Relaxed surfaces of CuAlZn2S4 (I-42m)

Miller indices refer to the conventional cell with roughly a = 5.4 Å, c = 10.7 Å. A slab's termination, or an adsorbate's site, needn't be the most stable one. Unless it was free, the lattice is the bulk crystal's, which may come from another functional.

A (101) slab (4 Al, 4 Cu, 16 S and 8 Zn atoms), relaxed in RPBE:
32
Lattice="5.4551 0 0 0 12.1331 0 0 0 23.8853" pbc="T T F"
S 1.191 4.314 7.566
S 3.928 10.235 7.592
Cu 0.011 11.701 7.94
Zn 2.497 2.913 8.643
Zn 5.176 8.624 8.726
S 4.113 6.612 8.83
S 1.58 0.659 8.943
Al 0.088 4.917 9.389
Al 2.817 10.913 9.471
S 4.209 3.12 10.146
S 1.483 9.143 10.129
Zn 0.022 1.194 10.731
Zn 2.807 7.171 10.706
S 1.353 5.411 11.287
S 4.12 11.463 11.294
Cu 2.776 3.652 11.941
Cu 0.049 9.642 11.945
S 1.392 1.831 12.591
S 4.08 7.883 12.598
Zn 0.08 6.123 13.179
Zn 2.75 12.1 13.154
S 1.482 10.174 13.74
S 4.211 4.151 13.756
Al 0.09 2.381 14.414
Al 2.816 8.378 14.496
S 4.308 0.502 14.942
S 1.386 6.682 15.055
Zn 2.449 4.671 15.159
Zn 5.224 10.382 15.242
Cu 2.738 1.593 15.946
S 1.201 3.06 16.294
S 3.918 8.981 16.319

A (101) slab with CO added as an adsorbate (8 Al, 1 C, 8 Cu, 1 O, 32 S and 16 Zn atoms), relaxed in RPBE with the first 34 atoms held:
66
Lattice="10.9102 0 0 0 12.1331 0 0 0 23.8853" pbc="T T F"
S 1.191 4.314 6.316
S 6.646 4.314 6.316
S 3.928 10.235 6.342
S 9.383 10.235 6.342
Cu 0.011 11.701 6.69
Cu 5.466 11.701 6.69
Zn 2.497 2.913 7.393
Zn 7.952 2.913 7.393
Zn 5.176 8.624 7.476
Zn 10.631 8.624 7.476
S 4.113 6.612 7.58
S 9.569 6.612 7.58
S 1.58 0.659 7.693
S 7.035 0.659 7.693
Al 0.088 4.917 8.139
Al 5.544 4.917 8.139
Al 2.817 10.913 8.221
Al 8.272 10.913 8.221
S 4.209 3.12 8.896
S 9.664 3.12 8.896
S 1.483 9.143 8.879
S 6.938 9.143 8.879
Zn 0.022 1.194 9.481
Zn 5.477 1.194 9.481
Zn 2.807 7.171 9.456
Zn 8.262 7.171 9.456
S 1.353 5.411 10.037
S 6.808 5.411 10.037
S 4.12 11.463 10.044
S 9.575 11.463 10.044
Cu 2.776 3.652 10.691
Cu 8.232 3.652 10.691
Cu 0.049 9.642 10.695
Cu 5.504 9.642 10.695
S 1.396 1.831 11.319
S 4.083 7.885 11.346
S 6.839 1.823 11.35
S 9.529 7.883 11.357
Zn 0.085 6.127 11.938
Zn 5.54 6.129 11.928
Zn 2.735 12.108 11.89
Zn 8.204 12.093 11.901
S 9.682 4.144 12.521
S 4.226 4.159 12.482
S 1.481 10.174 12.483
S 6.926 10.188 12.495
Al 0.118 2.37 13.151
Al 5.521 2.382 13.159
Al 2.827 8.386 13.246
Al 8.255 8.385 13.252
S 9.773 0.504 13.688
S 4.188 0.585 13.72
S 1.408 6.676 13.812
S 6.838 6.678 13.812
Zn 2.465 4.659 13.876
Zn 7.901 4.666 13.901
Zn 5.168 10.517 13.94
Zn 10.668 10.374 13.97
Cu 8.194 1.593 14.679
S 1.334 2.968 14.967
S 6.649 3.049 15.036
S 3.939 9.045 15.043
S 9.371 8.984 15.069
Cu 2.753 1.241 15.425
C 2.795 0.389 17.061
O 2.817 12.035 18.098

A (101) slab (8 Al, 8 Cu, 32 S and 16 Zn atoms), relaxed in RPBE with the first 34 atoms held:
64
Lattice="10.9102 0 0 0 12.1331 0 0 0 23.8853" pbc="T T F"
S 1.191 4.314 6.316
S 6.646 4.314 6.316
S 3.928 10.235 6.342
S 9.383 10.235 6.342
Cu 0.011 11.701 6.69
Cu 5.466 11.701 6.69
Zn 2.497 2.913 7.393
Zn 7.952 2.913 7.393
Zn 5.176 8.624 7.476
Zn 10.631 8.624 7.476
S 4.113 6.612 7.58
S 9.569 6.612 7.58
S 1.58 0.659 7.693
S 7.035 0.659 7.693
Al 0.088 4.917 8.139
Al 5.544 4.917 8.139
Al 2.817 10.913 8.221
Al 8.272 10.913 8.221
S 4.209 3.12 8.896
S 9.664 3.12 8.896
S 1.483 9.143 8.879
S 6.938 9.143 8.879
Zn 0.022 1.194 9.481
Zn 5.477 1.194 9.481
Zn 2.807 7.171 9.456
Zn 8.262 7.171 9.456
S 1.353 5.411 10.037
S 6.808 5.411 10.037
S 4.12 11.463 10.044
S 9.575 11.463 10.044
Cu 2.776 3.652 10.691
Cu 8.232 3.652 10.691
Cu 0.049 9.642 10.695
Cu 5.504 9.642 10.695
S 1.393 1.831 11.341
S 6.847 1.831 11.341
S 4.08 7.883 11.348
S 9.535 7.883 11.348
Zn 0.08 6.123 11.93
Zn 5.535 6.123 11.93
Zn 2.75 12.1 11.904
Zn 8.205 12.1 11.904
S 4.211 4.152 12.505
S 9.667 4.151 12.506
S 1.482 10.175 12.489
S 6.937 10.175 12.489
Al 0.09 2.381 13.164
Al 5.545 2.382 13.164
Al 2.818 8.379 13.246
Al 8.272 8.38 13.246
S 4.307 0.504 13.693
S 9.763 0.502 13.693
S 1.386 6.684 13.805
S 6.841 6.684 13.805
Zn 2.447 4.673 13.905
Zn 7.902 4.674 13.906
Zn 5.224 10.384 13.992
Zn 10.681 10.38 13.994
Cu 2.738 1.597 14.693
Cu 8.194 1.596 14.693
S 1.201 3.062 15.043
S 6.657 3.061 15.043
S 3.92 8.981 15.069
S 9.372 8.982 15.07

A (102) slab (5 Al, 5 Cu, 20 S and 10 Zn atoms), relaxed in RPBE:
40
Lattice="5.4551 0 0 0 15.3781 0 0 0 21.9326" pbc="T T F"
S 4.099 1.919 6.885
S 4.157 5.779 6.871
S 4.022 13.383 7.05
S 4.131 9.478 7.116
Zn 5.185 3.782 7.528
Cu 5.069 15.367 7.511
Zn 5.161 11.512 7.645
Al 5.086 7.555 7.752
Zn 2.883 1.895 8.844
Cu 3.033 5.769 8.929
Al 2.815 13.478 8.949
S 1.463 15.324 8.919
S 1.481 3.876 9.081
S 1.423 7.596 9.097
Zn 2.744 9.586 9.071
S 1.476 11.568 9.111
Zn 0.079 0.012 10.81
S 4.214 1.978 10.948
S 4.105 13.452 10.887
Al 0.165 3.819 10.966
S 4.214 5.66 10.985
S 4.105 9.564 11.045
Cu 5.449 11.508 10.966
Zn 0.079 7.626 11.123
S 1.423 0.042 12.836
S 1.476 11.447 12.822
S 1.481 3.762 12.851
Zn 2.744 13.43 12.862
Cu 3.033 1.869 13.004
S 1.463 7.691 13.014
Al 2.815 9.538 12.984
Zn 2.883 5.743 13.088
Al 5.086 0.083 14.18
Zn 5.161 11.503 14.288
Zn 5.185 3.855 14.405
Cu 5.069 7.649 14.422
S 4.131 13.538 14.817
S 4.022 9.632 14.883
S 4.099 5.719 15.048
S 4.157 1.859 15.062

A (102) slab with CO added as an adsorbate (10 Al, 1 C, 10 Cu, 1 O, 40 S and 20 Zn atoms), relaxed in RPBE with the first 48 atoms held:
82
Lattice="10.9102 0 0 0 15.3781 0 0 0 21.9326" pbc="T T F"
S 4.099 1.919 5.635
S 9.554 1.919 5.635
S 4.157 5.779 5.621
S 9.612 5.779 5.621
S 4.022 13.383 5.8
S 9.477 13.383 5.8
S 4.131 9.478 5.866
S 9.586 9.478 5.866
Zn 5.185 3.782 6.278
Zn 10.64 3.782 6.278
Cu 5.069 15.367 6.261
Cu 10.524 15.367 6.261
Zn 5.161 11.512 6.395
Zn 10.616 11.512 6.395
Al 5.086 7.555 6.502
Al 10.541 7.555 6.502
Zn 2.883 1.895 7.594
Zn 8.338 1.895 7.594
Cu 3.033 5.769 7.679
Cu 8.489 5.769 7.679
Al 2.815 13.478 7.699
Al 8.27 13.478 7.699
S 1.463 15.324 7.669
S 6.918 15.324 7.669
S 1.481 3.876 7.831
S 6.936 3.876 7.831
S 1.423 7.596 7.847
S 6.878 7.596 7.847
Zn 2.744 9.586 7.821
Zn 8.199 9.586 7.821
S 1.476 11.568 7.861
S 6.932 11.568 7.861
Zn 0.079 0.012 9.56
Zn 5.534 0.012 9.56
S 4.105 13.452 9.637
S 9.56 13.452 9.637
S 4.214 1.978 9.698
S 9.669 1.978 9.698
Al 0.165 3.819 9.716
Al 5.62 3.819 9.716
S 4.214 5.66 9.735
S 9.669 5.66 9.735
Cu 5.449 11.508 9.716
Cu 10.904 11.508 9.716
S 4.105 9.564 9.795
S 9.56 9.564 9.795
Zn 0.079 7.626 9.873
Zn 5.534 7.626 9.873
S 1.423 0.044 11.586
S 6.877 0.044 11.587
S 1.48 3.765 11.602
S 6.936 3.765 11.6
S 1.473 11.446 11.576
S 6.933 11.449 11.571
Zn 2.74 13.428 11.611
Zn 8.199 13.433 11.612
Al 2.805 9.527 11.729
Al 8.27 9.539 11.73
Cu 3.035 1.872 11.755
Cu 8.49 1.872 11.755
Zn 8.344 5.748 11.826
Zn 2.87 5.76 11.83
S 1.434 7.696 11.779
S 6.926 7.69 11.759
Al 5.083 0.084 12.928
Al 10.541 0.085 12.928
Zn 5.158 11.508 13.03
Zn 10.607 11.497 13.04
Zn 5.182 3.854 13.15
Zn 10.638 3.861 13.161
Cu 5.076 7.649 13.169
S 4.026 9.63 13.62
S 9.48 9.619 13.615
S 4.129 13.539 13.566
S 9.588 13.539 13.565
S 4.157 1.86 13.814
S 9.616 1.863 13.813
S 4.097 5.722 13.786
S 9.561 5.738 13.769
Cu 10.903 7.653 13.811
C 0.962 7.802 15.392
O 1.427 7.848 16.44

A (102) slab with CO added as an adsorbate (10 Al, 1 C, 10 Cu, 1 O, 40 S and 20 Zn atoms), relaxed in RPBE with the first 48 atoms held:
82
Lattice="10.9102 0 0 0 15.3781 0 0 0 21.9326" pbc="T T F"
S 4.099 1.919 5.635
S 9.554 1.919 5.635
S 4.157 5.779 5.621
S 9.612 5.779 5.621
S 4.022 13.383 5.8
S 9.477 13.383 5.8
S 4.131 9.478 5.866
S 9.586 9.478 5.866
Zn 5.185 3.782 6.278
Zn 10.64 3.782 6.278
Cu 5.069 15.367 6.261
Cu 10.524 15.367 6.261
Zn 5.161 11.512 6.395
Zn 10.616 11.512 6.395
Al 5.086 7.555 6.502
Al 10.541 7.555 6.502
Zn 2.883 1.895 7.594
Zn 8.338 1.895 7.594
Cu 3.033 5.769 7.679
Cu 8.489 5.769 7.679
Al 2.815 13.478 7.699
Al 8.27 13.478 7.699
S 1.463 15.324 7.669
S 6.918 15.324 7.669
S 1.481 3.876 7.831
S 6.936 3.876 7.831
S 1.423 7.596 7.847
S 6.878 7.596 7.847
Zn 2.744 9.586 7.821
Zn 8.199 9.586 7.821
S 1.476 11.568 7.861
S 6.932 11.568 7.861
Zn 0.079 0.012 9.56
Zn 5.534 0.012 9.56
S 4.105 13.452 9.637
S 9.56 13.452 9.637
S 4.214 1.978 9.698
S 9.669 1.978 9.698
Al 0.165 3.819 9.716
Al 5.62 3.819 9.716
S 4.214 5.66 9.735
S 9.669 5.66 9.735
Cu 5.449 11.508 9.716
Cu 10.904 11.508 9.716
S 4.105 9.564 9.795
S 9.56 9.564 9.795
Zn 0.079 7.626 9.873
Zn 5.534 7.626 9.873
S 1.435 0.018 11.581
S 6.88 0.05 11.584
S 1.483 3.753 11.601
S 6.917 3.79 11.607
S 1.477 11.437 11.575
S 6.947 11.463 11.573
Zn 2.75 13.422 11.601
Zn 8.228 13.458 11.623
Cu 8.416 1.937 11.709
Al 2.815 9.532 11.733
Al 8.267 9.54 11.732
Cu 3.026 1.838 11.752
Zn 2.877 5.736 11.835
Zn 8.34 5.756 11.836
S 1.464 7.685 11.764
S 6.913 7.696 11.767
Al 5.082 0.08 12.909
Zn 5.171 11.496 13.024
Zn 10.622 11.47 13.049
Zn 10.623 3.824 13.14
Al 10.774 0.016 13.198
Zn 5.172 3.868 13.161
Cu 5.063 7.648 13.179
Cu 10.525 7.623 13.176
S 4.022 9.635 13.633
S 9.474 9.604 13.632
S 4.14 13.533 13.565
S 9.606 13.5 13.585
S 9.597 1.815 13.732
S 4.165 1.856 13.811
S 4.081 5.724 13.807
S 9.551 5.694 13.797
C 0.989 0.012 15.057
O 1.382 0.099 16.12

A (102) slab with CO added as an adsorbate (10 Al, 1 C, 10 Cu, 1 O, 40 S and 20 Zn atoms), relaxed in RPBE with the first 48 atoms held:
82
Lattice="10.9102 0 0 0 15.3781 0 0 0 21.9326" pbc="T T F"
S 4.099 1.919 5.635
S 9.554 1.919 5.635
S 4.157 5.779 5.621
S 9.612 5.779 5.621
S 4.022 13.383 5.8
S 9.477 13.383 5.8
S 4.131 9.478 5.866
S 9.586 9.478 5.866
Zn 5.185 3.782 6.278
Zn 10.64 3.782 6.278
Cu 5.069 15.367 6.261
Cu 10.524 15.367 6.261
Zn 5.161 11.512 6.395
Zn 10.616 11.512 6.395
Al 5.086 7.555 6.502
Al 10.541 7.555 6.502
Zn 2.883 1.895 7.594
Zn 8.338 1.895 7.594
Cu 3.033 5.769 7.679
Cu 8.489 5.769 7.679
Al 2.815 13.478 7.699
Al 8.27 13.478 7.699
S 1.463 15.324 7.669
S 6.918 15.324 7.669
S 1.481 3.876 7.831
S 6.936 3.876 7.831
S 1.423 7.596 7.847
S 6.878 7.596 7.847
Zn 2.744 9.586 7.821
Zn 8.199 9.586 7.821
S 1.476 11.568 7.861
S 6.932 11.568 7.861
Zn 0.079 0.012 9.56
Zn 5.534 0.012 9.56
S 4.105 13.452 9.637
S 9.56 13.452 9.637
S 4.214 1.978 9.698
S 9.669 1.978 9.698
Al 0.165 3.819 9.716
Al 5.62 3.819 9.716
S 4.214 5.66 9.735
S 9.669 5.66 9.735
Cu 5.449 11.508 9.716
Cu 10.904 11.508 9.716
S 4.105 9.564 9.795
S 9.56 9.564 9.795
Zn 0.079 7.626 9.873
Zn 5.534 7.626 9.873
S 1.421 0.038 11.59
S 6.88 0.034 11.587
S 1.484 3.763 11.599
S 6.935 3.765 11.602
S 1.439 11.439 11.587
S 6.937 11.448 11.57
Zn 2.725 13.408 11.598
Zn 8.22 13.418 11.617
Al 8.284 9.548 11.739
Al 2.801 9.552 11.723
Cu 3.033 1.863 11.755
Cu 8.484 1.865 11.754
Zn 2.88 5.749 11.837
Zn 8.334 5.75 11.838
S 1.461 7.694 11.767
S 6.922 7.701 11.765
Al 5.079 0.084 12.917
Al 10.533 0.083 12.931
Zn 5.163 11.507 13.022
Zn 10.642 3.853 13.149
Zn 5.184 3.855 13.153
Cu 5.072 7.65 13.172
Cu 10.518 7.647 13.181
Zn 10.761 11.491 13.301
S 4.018 9.638 13.622
S 4.126 13.536 13.556
S 9.583 13.542 13.571
S 9.465 9.622 13.651
S 4.159 1.858 13.814
S 9.613 1.863 13.813
S 4.098 5.721 13.798
S 9.552 5.713 13.797
C 1.007 11.442 15.33
O 1.362 11.327 16.402

A (102) slab (10 Al, 10 Cu, 40 S and 20 Zn atoms), relaxed in RPBE with the first 48 atoms held:
80
Lattice="10.9102 0 0 0 15.3781 0 0 0 21.9326" pbc="T T F"
S 4.099 1.919 5.635
S 9.554 1.919 5.635
S 4.157 5.779 5.621
S 9.612 5.779 5.621
S 4.022 13.383 5.8
S 9.477 13.383 5.8
S 4.131 9.478 5.866
S 9.586 9.478 5.866
Zn 5.185 3.782 6.278
Zn 10.64 3.782 6.278
Cu 5.069 15.367 6.261
Cu 10.524 15.367 6.261
Zn 5.161 11.512 6.395
Zn 10.616 11.512 6.395
Al 5.086 7.555 6.502
Al 10.541 7.555 6.502
Zn 2.883 1.895 7.594
Zn 8.338 1.895 7.594
Cu 3.033 5.769 7.679
Cu 8.489 5.769 7.679
Al 2.815 13.478 7.699
Al 8.27 13.478 7.699
S 1.463 15.324 7.669
S 6.918 15.324 7.669
S 1.481 3.876 7.831
S 6.936 3.876 7.831
S 1.423 7.596 7.847
S 6.878 7.596 7.847
Zn 2.744 9.586 7.821
Zn 8.199 9.586 7.821
S 1.476 11.568 7.861
S 6.932 11.568 7.861
Zn 0.079 0.012 9.56
Zn 5.534 0.012 9.56
S 4.105 13.452 9.637
S 9.56 13.452 9.637
S 4.214 1.978 9.698
S 9.669 1.978 9.698
Al 0.165 3.819 9.716
Al 5.62 3.819 9.716
S 4.214 5.66 9.735
S 9.669 5.66 9.735
Cu 5.449 11.508 9.716
Cu 10.904 11.508 9.716
S 4.105 9.564 9.795
S 9.56 9.564 9.795
Zn 0.079 7.626 9.873
Zn 5.534 7.626 9.873
S 1.425 0.043 11.586
S 6.878 0.042 11.586
S 1.481 3.766 11.601
S 6.935 3.762 11.601
S 1.477 11.446 11.571
S 6.932 11.446 11.572
Zn 2.744 13.429 11.612
Zn 8.198 13.43 11.611
Al 2.814 9.535 11.734
Al 8.272 9.536 11.736
Cu 3.038 1.871 11.756
Cu 8.49 1.868 11.755
Zn 2.882 5.75 11.839
Zn 8.335 5.741 11.837
S 1.457 7.692 11.77
S 6.918 7.692 11.765
Al 5.085 0.083 12.929
Al 10.542 0.084 12.929
Zn 5.162 11.503 13.037
Zn 10.618 11.507 13.039
Zn 5.186 3.855 13.158
Zn 10.641 3.856 13.154
Cu 5.064 7.651 13.177
Cu 10.513 7.656 13.194
S 4.021 9.634 13.633
S 9.475 9.64 13.638
S 4.132 13.537 13.567
S 9.586 13.54 13.566
S 4.16 1.859 13.816
S 9.616 1.861 13.814
S 4.096 5.718 13.798
S 9.549 5.717 13.799
